Relaxed structures from a DFT study of gaseous TaCl3(OMe); name: trichloro(methoxo)tantalum

They can include metastable forms and fragments. An ion may have rearranged or come apart. Learned potentials proposed many of the starting structures.

The neutral form of TaCl3(OMe) (1 C, 3 Cl, 3 H, 1 O and 1 Ta atoms, doublet), relaxed in ωB97X-D3(BJ):
9
pbc="F F F"
Ta 1.182 0.23 0.825
Cl 2.995 0.107 -0.584
Cl 1.522 2.32 1.731
Cl 0.877 -0.991 2.748
C -1.372 -0.325 -0.977
O -0.166 -0.433 -0.25
H -1.789 0.68 -0.872
H -2.082 -1.059 -0.592
H -1.168 -0.53 -2.029

The cation of TaCl3(OMe) (1 C, 3 Cl, 3 H, 1 O and 1 Ta atoms, charge +1, singlet), relaxed in ωB97X-D3(BJ):
9
pbc="F F F"
Ta 1.224 0.22 0.846
Cl 3.027 -0.13 -0.405
Cl 1.209 2.307 1.609
Cl 1.175 -1.219 2.539
C -1.402 -0.249 -0.97
O -0.226 -0.033 -0.161
H -1.901 0.711 -1.085
H -2.034 -0.964 -0.445
H -1.072 -0.642 -1.929

The anion of TaCl3(OMe) (1 C, 3 Cl, 3 H, 1 O and 1 Ta atoms, charge -1, singlet), relaxed in ωB97X-D3(BJ):
9
pbc="F F F"
Ta -0.693 0.43 -1.234
Cl 1.661 0.74 -1.538
Cl -3.022 0.12 -0.946
Cl -1.007 1.271 -3.445
C 0.647 -0.524 1.469
O -0.284 -0.211 0.487
H 1.661 -0.315 1.105
H 0.575 -1.586 1.733
H 0.462 0.074 2.37
